Relaxed structures from a DFT study of a vacancy of Cl in free-standing monolayer ZrNCl (β)

They can include metastable forms and reference structures, such as a clean host or a free molecule. Learned potentials proposed many of the starting structures, and made any amorphous part.

A slab (Cl53N54Zr54, charge +2, net moment 1 μB), relaxed in r2SCAN+rVV10:
161
Lattice="16.2167 9.3627 0 -16.2167 9.3627 0 0 0 22" pbc="T T F"
Cl -3.598 2.078 7.9
Cl -0.001 2.081 7.912
Cl 3.597 2.078 7.9
Cl -9.024 5.212 7.894
Cl -5.419 5.209 7.885
Cl -1.797 5.198 7.9
Cl 1.795 5.198 7.9
Cl 5.417 5.209 7.885
Cl 9.023 5.212 7.894
Cl -14.417 8.33 7.9
Cl -10.842 8.34 7.912
Cl -7.224 8.33 7.894
Cl -3.605 8.322 7.895
Cl -0.001 8.289 7.912
Cl 3.603 8.322 7.895
Cl 7.222 8.33 7.894
Cl 10.84 8.34 7.912
Cl 14.415 8.33 7.9
Cl -9.011 11.445 7.895
Cl -5.406 11.444 7.893
Cl -1.801 11.427 7.894
Cl 1.799 11.427 7.894
Cl 5.405 11.444 7.893
Cl 9.009 11.445 7.895
Cl -3.604 14.565 7.895
Cl -0.001 14.55 7.885
Cl 3.602 14.565 7.895
Zr -1.792 1.047 9.697
Zr 1.79 1.047 9.697
Zr -0.001 4.149 9.697
Zr -3.64 4.182 9.66
Zr 3.638 4.182 9.66
Zr -12.626 7.289 9.695
Zr -9.024 7.291 9.686
Zr -5.421 7.295 9.677
Zr -1.803 7.269 9.695
Zr 1.801 7.269 9.695
Zr 5.42 7.295 9.677
Zr 9.023 7.291 9.686
Zr 12.624 7.289 9.695
Zr -10.824 10.411 9.695
Zr -7.215 10.41 9.681
Zr -3.607 10.394 9.681
Zr -0.001 10.387 9.686
Zr 3.605 10.394 9.681
Zr 7.214 10.41 9.681
Zr 10.822 10.411 9.695
Zr -8.992 13.531 9.677
Zr -5.397 13.527 9.681
Zr -1.806 13.505 9.677
Zr 1.804 13.505 9.677
Zr 5.395 13.527 9.681
Zr 8.99 13.531 9.677
Zr -0.001 16.605 9.661
N -1.832 3.138 10.142
N 1.83 3.138 10.142
N -7.222 6.25 10.145
N -3.616 6.259 10.14
N 3.615 6.259 10.14
N 7.221 6.25 10.145
N -5.415 9.369 10.144
N 5.414 9.369 10.144
N -10.792 12.486 10.14
N -7.199 12.489 10.144
N -3.605 12.473 10.144
N -0.001 12.468 10.145
N 3.604 12.473 10.144
N 7.197 12.489 10.144
N 10.79 12.486 10.14
N -1.811 15.586 10.14
N 1.809 15.586 10.14
N -0.001 18.692 10.142
N -10.827 6.249 10.152
N -0.001 6.191 10.182
N 10.826 6.249 10.152
N -1.804 9.347 10.152
N 1.803 9.347 10.152
N -12.658 9.389 10.182
N -9.024 9.373 10.152
N 9.022 9.373 10.152
N 12.657 9.389 10.182
N -3.656 4.191 11.832
N 3.655 4.192 11.832
N -0.001 16.586 11.832
N -1.727 1.085 11.934
N 1.725 1.085 11.934
N -0.001 4.074 11.934
N -7.224 4.171 11.852
N 7.223 4.171 11.852
N -12.628 7.297 11.867
N -9.024 7.291 11.859
N -5.422 7.292 11.852
N -1.797 7.263 11.867
N 1.796 7.263 11.867
N 5.421 7.292 11.852
N 9.023 7.291 11.859
N 12.627 7.297 11.867
N -10.831 10.409 11.867
N -7.216 10.409 11.855
N -3.606 10.394 11.855
N -0.001 10.387 11.859
N 3.604 10.394 11.855
N 7.214 10.409 11.855
N 10.83 10.409 11.867
N -5.398 13.528 11.855
N -1.803 13.506 11.852
N 1.801 13.506 11.852
N 5.396 13.528 11.855
Zr -1.879 3.165 12.257
Zr 1.877 3.165 12.257
Zr -0.001 6.223 12.344
Zr 10.821 6.246 12.322
Zr -7.223 6.251 12.318
Zr -3.627 6.261 12.316
Zr 3.626 6.261 12.316
Zr 7.221 6.251 12.318
Zr -12.63 9.373 12.344
Zr -9.019 9.37 12.322
Zr -5.416 9.369 12.319
Zr -1.804 9.352 12.322
Zr 1.803 9.352 12.322
Zr 5.414 9.369 12.319
Zr 9.017 9.37 12.322
Zr 12.629 9.373 12.344
Zr -10.784 12.494 12.316
Zr -7.199 12.489 12.319
Zr -3.605 12.473 12.319
Zr -0.001 12.467 12.318
Zr 3.603 12.473 12.319
Zr 7.197 12.489 12.319
Zr 10.783 12.495 12.316
Zr -1.808 15.576 12.316
Zr 1.806 15.576 12.316
Zr 5.394 15.609 12.322
Zr -0.001 18.638 12.257
Cl -3.581 2.109 14.111
Cl 3.579 2.109 14.111
Cl -9.022 5.208 14.109
Cl -5.42 5.21 14.107
Cl -1.815 5.168 14.111
Cl 1.814 5.167 14.111
Cl 5.419 5.21 14.107
Cl 9.02 5.208 14.109
Cl -10.83 8.334 14.115
Cl -7.219 8.33 14.109
Cl -3.612 8.318 14.109
Cl -0.001 8.302 14.115
Cl 3.611 8.318 14.109
Cl 7.218 8.33 14.109
Cl 10.829 8.334 14.115
Cl -5.406 11.444 14.109
Cl -1.803 11.431 14.109
Cl 1.801 11.431 14.109
Cl 5.405 11.444 14.109
Cl -9.01 11.453 14.11
Cl 9.009 11.453 14.11
Cl -0.001 14.549 14.107
Cl -3.597 14.561 14.11
Cl 3.595 14.561 14.109
Cl -1.767 17.692 14.111
Cl 1.765 17.692 14.111

A slab (Cl53N54Zr54, charge +1), relaxed in r2SCAN+rVV10:
161
Lattice="16.2167 9.3627 0 -16.2167 9.3627 0 0 0 22" pbc="T T F"
Cl -3.597 2.079 7.893
Cl 0 2.08 7.905
Cl 3.596 2.078 7.894
Cl -9.026 5.213 7.893
Cl -5.42 5.211 7.882
Cl -1.797 5.196 7.894
Cl 1.796 5.196 7.894
Cl 5.42 5.21 7.882
Cl 9.026 5.213 7.893
Cl -14.417 8.33 7.894
Cl -10.843 8.341 7.91
Cl -7.226 8.332 7.893
Cl -3.606 8.322 7.892
Cl -0.001 8.287 7.91
Cl 3.605 8.322 7.893
Cl 7.225 8.331 7.893
Cl 10.843 8.341 7.909
Cl 14.417 8.33 7.893
Cl -9.01 11.446 7.892
Cl -5.406 11.444 7.892
Cl -1.801 11.424 7.893
Cl 1.8 11.424 7.893
Cl 5.405 11.444 7.892
Cl 9.009 11.446 7.892
Cl 0 14.548 7.882
Cl -3.602 14.563 7.892
Cl 3.602 14.563 7.892
Zr -1.792 1.046 9.696
Zr 1.792 1.046 9.696
Zr 0 4.15 9.696
Zr -3.641 4.183 9.662
Zr 3.64 4.183 9.663
Zr -12.625 7.288 9.699
Zr -9.024 7.291 9.693
Zr -5.422 7.296 9.682
Zr -1.803 7.27 9.699
Zr 1.802 7.269 9.699
Zr 5.422 7.296 9.682
Zr 9.024 7.291 9.692
Zr 12.624 7.288 9.698
Zr -10.822 10.41 9.699
Zr -7.215 10.411 9.687
Zr -3.607 10.394 9.687
Zr 0 10.386 9.693
Zr 3.606 10.393 9.687
Zr 7.214 10.41 9.687
Zr 10.821 10.411 9.698
Zr -8.99 13.532 9.682
Zr -5.396 13.527 9.687
Zr -1.805 13.504 9.682
Zr 1.805 13.503 9.682
Zr 5.396 13.526 9.687
Zr 8.989 13.532 9.682
Zr 0 16.603 9.663
N -1.831 3.137 10.137
N 1.83 3.138 10.137
N -7.222 6.251 10.145
N -3.615 6.258 10.138
N 3.615 6.257 10.138
N 7.222 6.251 10.145
N -5.415 9.369 10.145
N 5.415 9.369 10.145
N -10.793 12.486 10.139
N -7.198 12.489 10.145
N -3.604 12.473 10.145
N 0 12.467 10.145
N 3.604 12.473 10.145
N 7.198 12.489 10.144
N 10.792 12.486 10.138
N -1.81 15.588 10.138
N 1.809 15.587 10.138
N 0 18.692 10.138
N 0 6.188 10.178
N -10.829 6.25 10.152
N 10.829 6.251 10.152
N -1.804 9.344 10.152
N 1.803 9.343 10.152
N -12.66 9.39 10.178
N -9.026 9.374 10.152
N 9.025 9.374 10.152
N 12.659 9.39 10.178
N -3.653 4.189 11.832
N 3.652 4.189 11.832
N 0 16.589 11.832
N -1.726 1.085 11.931
N 1.725 1.085 11.932
N 0 4.073 11.931
N -7.222 4.17 11.853
N 7.221 4.17 11.853
N -12.629 7.299 11.868
N -9.024 7.291 11.861
N -5.42 7.29 11.853
N -1.795 7.26 11.867
N 1.795 7.26 11.868
N 5.419 7.29 11.853
N 9.024 7.291 11.86
N 12.629 7.3 11.867
N -10.834 10.409 11.868
N -7.217 10.409 11.857
N -3.604 10.393 11.857
N 0 10.387 11.861
N 3.604 10.393 11.857
N 7.216 10.409 11.857
N 10.834 10.409 11.867
N -5.397 13.529 11.857
N -1.802 13.508 11.853
N 1.801 13.508 11.853
N 5.396 13.529 11.857
Zr -1.877 3.164 12.25
Zr 1.875 3.164 12.251
Zr 0 6.223 12.339
Zr 10.821 6.246 12.317
Zr -7.222 6.251 12.313
Zr -3.627 6.26 12.31
Zr 3.627 6.26 12.31
Zr 7.222 6.251 12.313
Zr -12.63 9.372 12.34
Zr -9.018 9.37 12.318
Zr -5.415 9.369 12.314
Zr -1.804 9.352 12.317
Zr 1.803 9.352 12.318
Zr 5.415 9.369 12.314
Zr 9.018 9.37 12.317
Zr 12.629 9.372 12.339
Zr -10.784 12.494 12.311
Zr -7.198 12.489 12.314
Zr -3.604 12.473 12.314
Zr 0 12.467 12.313
Zr 3.604 12.473 12.314
Zr 7.198 12.489 12.314
Zr 10.784 12.495 12.31
Zr -1.807 15.576 12.31
Zr 1.806 15.576 12.311
Zr 5.395 15.609 12.317
Zr -0.001 18.64 12.251
Cl -3.574 2.108 14.114
Cl 3.572 2.106 14.114
Cl -9.019 5.208 14.111
Cl -5.415 5.207 14.109
Cl -1.811 5.162 14.114
Cl 1.809 5.162 14.115
Cl 5.415 5.207 14.109
Cl 9.019 5.208 14.111
Cl -10.832 8.334 14.118
Cl -7.218 8.328 14.111
Cl -3.609 8.315 14.112
Cl -0.001 8.3 14.118
Cl 3.608 8.315 14.112
Cl 7.218 8.328 14.111
Cl 10.831 8.334 14.118
Cl -5.406 11.444 14.111
Cl -1.802 11.432 14.111
Cl 1.801 11.432 14.111
Cl 5.406 11.444 14.111
Cl -9.014 11.451 14.112
Cl 9.014 11.452 14.112
Cl -3.595 14.565 14.112
Cl -0.001 14.554 14.109
Cl 3.594 14.564 14.112
Cl -1.764 17.698 14.114
Cl 1.764 17.699 14.115

A slab (Cl53N54Zr54, net moment 1 μB), relaxed in r2SCAN+rVV10:
161
Lattice="16.2167 9.3627 0 -16.2167 9.3627 0 0 0 22" pbc="T T F"
Cl -3.6 2.077 7.886
Cl -0.001 2.079 7.898
Cl -9.024 5.213 7.885
Cl -5.418 5.21 7.877
Cl -1.799 5.199 7.886
Cl 1.797 5.198 7.886
Cl 5.421 5.208 7.878
Cl 9.026 5.211 7.886
Cl -14.415 8.326 7.887
Cl -10.836 8.338 7.904
Cl -7.222 8.331 7.886
Cl -3.607 8.325 7.885
Cl -0.002 8.296 7.903
Cl 3.607 8.326 7.886
Cl 7.225 8.331 7.885
Cl 10.839 8.338 7.903
Cl 14.414 8.327 7.887
Cl -12.615 11.439 7.887
Cl -9.005 11.444 7.885
Cl -5.404 11.444 7.887
Cl -1.801 11.428 7.886
Cl 1.801 11.428 7.885
Cl 5.406 11.445 7.887
Cl 9.007 11.446 7.886
Cl 0 14.548 7.878
Cl -3.603 14.561 7.885
Cl 3.604 14.562 7.886
Zr -1.796 1.045 9.699
Zr 1.796 1.043 9.699
Zr -3.637 4.18 9.667
Zr 0.002 4.155 9.699
Zr 3.637 4.181 9.668
Zr -9.021 7.289 9.697
Zr -5.42 7.298 9.686
Zr -1.805 7.272 9.702
Zr 1.805 7.269 9.703
Zr 5.423 7.297 9.687
Zr 9.021 7.29 9.697
Zr -10.819 10.412 9.703
Zr -7.215 10.41 9.692
Zr -3.605 10.393 9.692
Zr 0.001 10.39 9.697
Zr 3.605 10.394 9.692
Zr 7.216 10.409 9.692
Zr 10.822 10.412 9.703
Zr -8.988 13.53 9.687
Zr -5.395 13.528 9.692
Zr -1.807 13.504 9.686
Zr 1.807 13.503 9.687
Zr 5.398 13.529 9.692
Zr 8.989 13.531 9.687
Zr -3.592 16.648 9.703
Zr 0.001 16.607 9.668
Zr 3.591 16.65 9.703
N -1.821 3.134 10.13
N 1.824 3.131 10.13
N -7.216 6.249 10.141
N 7.219 6.246 10.141
N -10.828 6.255 10.149
N -3.618 6.253 10.134
N 3.621 6.256 10.135
N 10.826 6.254 10.149
N -1.798 9.346 10.148
N 1.8 9.342 10.148
N -9.026 9.369 10.149
N -5.416 9.373 10.142
N 5.414 9.373 10.142
N 9.029 9.372 10.149
N -10.794 12.491 10.135
N -7.193 12.489 10.142
N -3.606 12.47 10.142
N -0.001 12.473 10.141
N 3.609 12.472 10.142
N 7.195 12.486 10.142
N 10.791 12.492 10.134
N -1.804 15.587 10.135
N 1.806 15.584 10.135
N -0.002 18.702 10.131
N -0.002 6.201 10.172
N -12.648 9.386 10.173
N 12.651 9.382 10.173
N -3.654 4.194 11.835
N 3.658 4.19 11.835
N -0.001 16.585 11.835
N -1.723 1.084 11.933
N 1.726 1.088 11.932
N -0.001 4.073 11.931
N -7.216 4.171 11.856
N 7.219 4.173 11.856
N -12.621 7.298 11.87
N -9.025 7.294 11.863
N -5.42 7.286 11.855
N -1.79 7.264 11.869
N 1.793 7.268 11.87
N 5.418 7.286 11.856
N 9.028 7.291 11.863
N 12.624 7.302 11.87
N -10.832 10.403 11.87
N -7.21 10.41 11.86
N -3.607 10.398 11.859
N -0.001 10.384 11.863
N 3.61 10.395 11.86
N 7.213 10.413 11.86
N 10.83 10.404 11.87
N -5.398 13.524 11.859
N -1.797 13.51 11.855
N 1.799 13.512 11.856
N 5.396 13.524 11.86
Zr -1.877 3.162 12.244
Zr 1.875 3.164 12.244
Zr 0.002 18.64 12.244
Zr 0.001 6.222 12.332
Zr -7.222 6.251 12.308
Zr -3.624 6.262 12.304
Zr 3.623 6.259 12.305
Zr 7.223 6.252 12.308
Zr -12.631 9.373 12.333
Zr -9.015 9.371 12.313
Zr -5.413 9.367 12.309
Zr -1.806 9.354 12.312
Zr 1.805 9.355 12.313
Zr 5.416 9.366 12.31
Zr 9.016 9.37 12.313
Zr 12.631 9.374 12.332
Zr -10.783 12.491 12.305
Zr -7.2 12.489 12.309
Zr -3.602 12.476 12.309
Zr 0.001 12.467 12.308
Zr 3.602 12.474 12.31
Zr 7.2 12.491 12.31
Zr 10.787 12.492 12.304
Zr -5.394 15.607 12.313
Zr -1.808 15.577 12.305
Zr 1.808 15.58 12.305
Zr 5.397 15.607 12.313
Cl -3.572 2.107 14.122
Cl 3.572 2.1 14.122
Cl -9.018 5.209 14.118
Cl -5.413 5.21 14.113
Cl -1.809 5.161 14.12
Cl 1.811 5.162 14.121
Cl 5.417 5.204 14.113
Cl -10.829 8.334 14.123
Cl -7.217 8.329 14.117
Cl -3.61 8.317 14.119
Cl -0.002 8.305 14.122
Cl 3.61 8.318 14.118
Cl 7.219 8.328 14.118
Cl 10.832 8.334 14.122
Cl -9.013 11.45 14.12
Cl -5.405 11.444 14.116
Cl -1.802 11.435 14.117
Cl 1.801 11.436 14.118
Cl 5.406 11.446 14.116
Cl 9.015 11.452 14.118
Cl -7.196 14.569 14.117
Cl -3.594 14.564 14.119
Cl -0.001 14.555 14.113
Cl 3.595 14.565 14.118
Cl -1.762 17.698 14.12
Cl 1.766 17.699 14.122

A slab (Cl53N54Zr54, charge +1), relaxed in HSE06:
161
Lattice="16.2183 9.3637 0 -16.2183 9.3637 0 0 0 22" pbc="T T F"
Cl -3.597 2.079 7.909
Cl 0.001 2.083 7.921
Cl 3.597 2.08 7.909
Cl -9.027 5.213 7.909
Cl -5.419 5.21 7.899
Cl -1.795 5.198 7.909
Cl 1.797 5.197 7.91
Cl 5.419 5.211 7.898
Cl 9.026 5.214 7.909
Cl -14.417 8.332 7.909
Cl -10.846 8.343 7.926
Cl -7.227 8.332 7.909
Cl -3.605 8.322 7.909
Cl 0.001 8.283 7.926
Cl 3.605 8.321 7.909
Cl 7.225 8.331 7.909
Cl 10.845 8.343 7.926
Cl 14.418 8.331 7.909
Cl -9.012 11.448 7.909
Cl -5.406 11.445 7.908
Cl -1.8 11.423 7.909
Cl 1.8 11.422 7.909
Cl 5.406 11.443 7.908
Cl 9.01 11.446 7.909
Cl 0 14.55 7.898
Cl -3.602 14.565 7.908
Cl 3.602 14.564 7.908
Zr -1.792 1.046 9.707
Zr 1.792 1.047 9.707
Zr -3.641 4.184 9.674
Zr 0 4.151 9.708
Zr 3.641 4.184 9.675
Zr -12.627 7.288 9.71
Zr -9.026 7.292 9.705
Zr -5.423 7.296 9.695
Zr -1.803 7.269 9.711
Zr 1.804 7.269 9.712
Zr 5.422 7.296 9.695
Zr 9.025 7.292 9.705
Zr 12.627 7.288 9.71
Zr -10.823 10.413 9.711
Zr -7.216 10.412 9.699
Zr -3.606 10.394 9.7
Zr 0.001 10.385 9.705
Zr 3.607 10.393 9.7
Zr 7.215 10.411 9.7
Zr 10.823 10.413 9.711
Zr -8.991 13.534 9.695
Zr -5.396 13.528 9.699
Zr -1.805 13.504 9.694
Zr 1.805 13.503 9.694
Zr 5.396 13.527 9.699
Zr 8.99 13.533 9.695
Zr 0 16.603 9.673
N -1.832 3.139 10.14
N 1.831 3.139 10.14
N -7.224 6.251 10.149
N -3.616 6.258 10.143
N 3.616 6.258 10.144
N 7.223 6.252 10.15
N -5.416 9.37 10.149
N 5.416 9.369 10.15
N -10.794 12.488 10.143
N -7.199 12.491 10.149
N -3.604 12.473 10.149
N 0 12.467 10.149
N 3.604 12.473 10.149
N 7.198 12.49 10.149
N 10.793 12.488 10.143
N -1.809 15.587 10.142
N 1.809 15.588 10.142
N 0.001 18.693 10.139
N 0 6.188 10.184
N 10.83 6.251 10.156
N -1.803 9.343 10.157
N 1.804 9.343 10.158
N -12.662 9.392 10.182
N -9.027 9.375 10.157
N 9.026 9.375 10.157
N 12.662 9.391 10.182
N 5.388 15.614 10.156
N -7.222 4.17 11.848
N -3.652 4.19 11.827
N 3.651 4.189 11.828
N 7.221 4.171 11.849
N -5.42 7.291 11.849
N 5.42 7.29 11.849
N -1.801 13.509 11.848
N 1.802 13.509 11.848
N 0 16.592 11.826
N -1.723 1.086 11.922
N 1.724 1.086 11.922
N 0 4.072 11.925
N -12.631 7.299 11.862
N -9.026 7.292 11.855
N -1.795 7.26 11.863
N 1.796 7.259 11.864
N 9.025 7.292 11.856
N 12.632 7.3 11.862
N -10.836 10.411 11.863
N -7.217 10.41 11.852
N -3.604 10.394 11.852
N 0 10.386 11.856
N 3.605 10.393 11.852
N 7.217 10.409 11.852
N 10.836 10.41 11.863
N -5.397 13.531 11.852
N 5.397 13.53 11.851
Zr -1.875 3.164 12.237
Zr 1.876 3.164 12.239
Zr 0.001 18.642 12.236
Zr 0 6.223 12.329
Zr 10.823 6.247 12.305
Zr -7.223 6.251 12.3
Zr -3.627 6.261 12.298
Zr 3.627 6.26 12.299
Zr 7.223 6.251 12.301
Zr -12.632 9.373 12.326
Zr -9.019 9.371 12.305
Zr -5.416 9.37 12.301
Zr -1.804 9.352 12.306
Zr 1.804 9.352 12.306
Zr 5.415 9.369 12.302
Zr 9.019 9.371 12.305
Zr 12.631 9.374 12.327
Zr -10.786 12.497 12.298
Zr -7.199 12.491 12.301
Zr -3.604 12.474 12.301
Zr 0 12.467 12.3
Zr 3.604 12.473 12.301
Zr 7.198 12.49 12.301
Zr 10.785 12.497 12.298
Zr -1.805 15.576 12.297
Zr 1.806 15.576 12.297
Zr 5.395 15.61 12.304
Cl -3.566 2.107 14.098
Cl 3.564 2.108 14.098
Cl -9.021 5.208 14.094
Cl -5.415 5.207 14.093
Cl -1.806 5.157 14.099
Cl 1.804 5.157 14.1
Cl 5.412 5.207 14.093
Cl 9.02 5.209 14.094
Cl -10.835 8.336 14.101
Cl -7.219 8.329 14.094
Cl -3.608 8.315 14.096
Cl 0.001 8.297 14.102
Cl 3.608 8.313 14.096
Cl 7.218 8.328 14.095
Cl 10.834 8.336 14.102
Cl -5.406 11.445 14.094
Cl -1.801 11.432 14.094
Cl 1.802 11.431 14.094
Cl 5.406 11.444 14.094
Cl -9.016 11.454 14.095
Cl 9.015 11.453 14.095
Cl -3.594 14.566 14.095
Cl 0.001 14.555 14.092
Cl 3.594 14.565 14.094
Cl -1.76 17.707 14.098
Cl 1.761 17.705 14.097

A slab (Cl53N54Zr54, net moment 1 μB), relaxed in HSE06:
161
Lattice="16.2183 9.3637 0 -16.2183 9.3637 0 0 0 22" pbc="T T F"
Cl -3.599 2.078 7.901
Cl 0.001 2.082 7.914
Cl 3.599 2.078 7.902
Cl -9.026 5.212 7.901
Cl -5.419 5.209 7.893
Cl -1.796 5.2 7.901
Cl 1.798 5.199 7.9
Cl 5.418 5.209 7.893
Cl 9.025 5.213 7.902
Cl -14.416 8.329 7.901
Cl -10.842 8.34 7.92
Cl -7.225 8.331 7.902
Cl -3.606 8.323 7.9
Cl 0.001 8.288 7.92
Cl 3.606 8.322 7.902
Cl 7.225 8.331 7.901
Cl 10.842 8.341 7.92
Cl 14.416 8.329 7.902
Cl -9.01 11.446 7.901
Cl -5.406 11.445 7.903
Cl -1.8 11.426 7.902
Cl 1.801 11.425 7.901
Cl 5.406 11.444 7.903
Cl 9.01 11.446 7.902
Cl -3.603 14.564 7.901
Cl 0 14.551 7.893
Cl 3.603 14.564 7.902
Zr -1.797 1.044 9.711
Zr 1.796 1.043 9.711
Zr -3.638 4.18 9.679
Zr 0.001 4.155 9.71
Zr 3.637 4.181 9.679
Zr -9.023 7.289 9.71
Zr -5.421 7.298 9.699
Zr -1.806 7.27 9.715
Zr 1.805 7.268 9.716
Zr 5.422 7.297 9.7
Zr 9.022 7.29 9.71
Zr -10.821 10.413 9.716
Zr -7.217 10.411 9.705
Zr -3.606 10.393 9.705
Zr 0.001 10.39 9.71
Zr 3.605 10.394 9.705
Zr 7.216 10.41 9.705
Zr 10.823 10.413 9.716
Zr -8.99 13.531 9.7
Zr -5.396 13.53 9.705
Zr -1.807 13.505 9.7
Zr 1.807 13.503 9.7
Zr 5.397 13.529 9.705
Zr 8.989 13.532 9.7
Zr -3.592 16.65 9.716
Zr 0.001 16.608 9.679
Zr 3.591 16.651 9.716
N -1.822 3.135 10.131
N 1.823 3.131 10.131
N -7.217 6.249 10.146
N 7.219 6.247 10.146
N -3.62 6.254 10.139
N 3.621 6.255 10.139
N -5.417 9.374 10.147
N 5.415 9.373 10.147
N -10.795 12.493 10.139
N -7.194 12.489 10.147
N -3.608 12.471 10.147
N -0.001 12.474 10.146
N 3.609 12.472 10.147
N 7.195 12.487 10.147
N 10.792 12.493 10.139
N -1.804 15.587 10.139
N 1.805 15.584 10.139
N -0.002 18.703 10.131
N -0.002 6.201 10.176
N -10.829 6.254 10.154
N 10.826 6.254 10.154
N -1.799 9.345 10.154
N 1.8 9.343 10.154
N -12.649 9.386 10.177
N -9.028 9.37 10.154
N 9.029 9.372 10.154
N 12.651 9.383 10.177
N -3.655 4.193 11.829
N 3.656 4.189 11.83
N -0.002 16.587 11.829
N -1.721 1.085 11.922
N 1.724 1.088 11.922
N -0.003 4.07 11.922
N -7.217 4.171 11.852
N 7.218 4.173 11.852
N -12.624 7.298 11.866
N -9.027 7.294 11.86
N -5.421 7.286 11.851
N -1.791 7.264 11.865
N 1.793 7.266 11.866
N 5.418 7.285 11.852
N 9.028 7.292 11.859
N 12.625 7.302 11.866
N -10.834 10.404 11.865
N -7.211 10.411 11.856
N -3.608 10.398 11.856
N -0.001 10.384 11.859
N 3.61 10.395 11.856
N 7.213 10.413 11.856
N 10.831 10.404 11.866
N -5.399 13.525 11.856
N -1.797 13.511 11.851
N 1.799 13.513 11.852
N 5.396 13.524 11.856
Zr -1.875 3.163 12.228
Zr 1.874 3.165 12.229
Zr 0.001 18.643 12.229
Zr 0 6.22 12.319
Zr -7.223 6.25 12.296
Zr -3.624 6.261 12.292
Zr 3.623 6.259 12.292
Zr 7.223 6.252 12.296
Zr -12.634 9.374 12.319
Zr -9.017 9.372 12.301
Zr -5.414 9.367 12.297
Zr -1.806 9.353 12.301
Zr 1.805 9.354 12.301
Zr 5.416 9.366 12.298
Zr 9.016 9.371 12.301
Zr 12.633 9.376 12.32
Zr -10.786 12.493 12.292
Zr -7.202 12.491 12.298
Zr -3.603 12.476 12.297
Zr 0.001 12.467 12.296
Zr 3.602 12.475 12.298
Zr 7.201 12.491 12.298
Zr 10.788 12.493 12.292
Zr -5.396 15.608 12.301
Zr -1.808 15.579 12.292
Zr 1.807 15.581 12.292
Zr 5.397 15.607 12.301
Cl -3.563 2.105 14.105
Cl 3.561 2.106 14.103
Cl -9.019 5.207 14.103
Cl -5.413 5.205 14.098
Cl -1.805 5.154 14.105
Cl 1.801 5.152 14.107
Cl 5.411 5.206 14.098
Cl 9.018 5.208 14.102
Cl -10.834 8.336 14.107
Cl -7.218 8.328 14.102
Cl -3.608 8.314 14.104
Cl 0 8.297 14.107
Cl 3.607 8.312 14.103
Cl 7.217 8.328 14.103
Cl 10.834 8.335 14.107
Cl 14.458 8.347 14.105
Cl -5.406 11.445 14.101
Cl -1.801 11.433 14.102
Cl 1.802 11.433 14.103
Cl 5.406 11.443 14.101
Cl -9.017 11.453 14.104
Cl 9.016 11.452 14.103
Cl -3.594 14.567 14.104
Cl 0 14.558 14.097
Cl 3.594 14.566 14.103
Cl 1.759 17.71 14.105
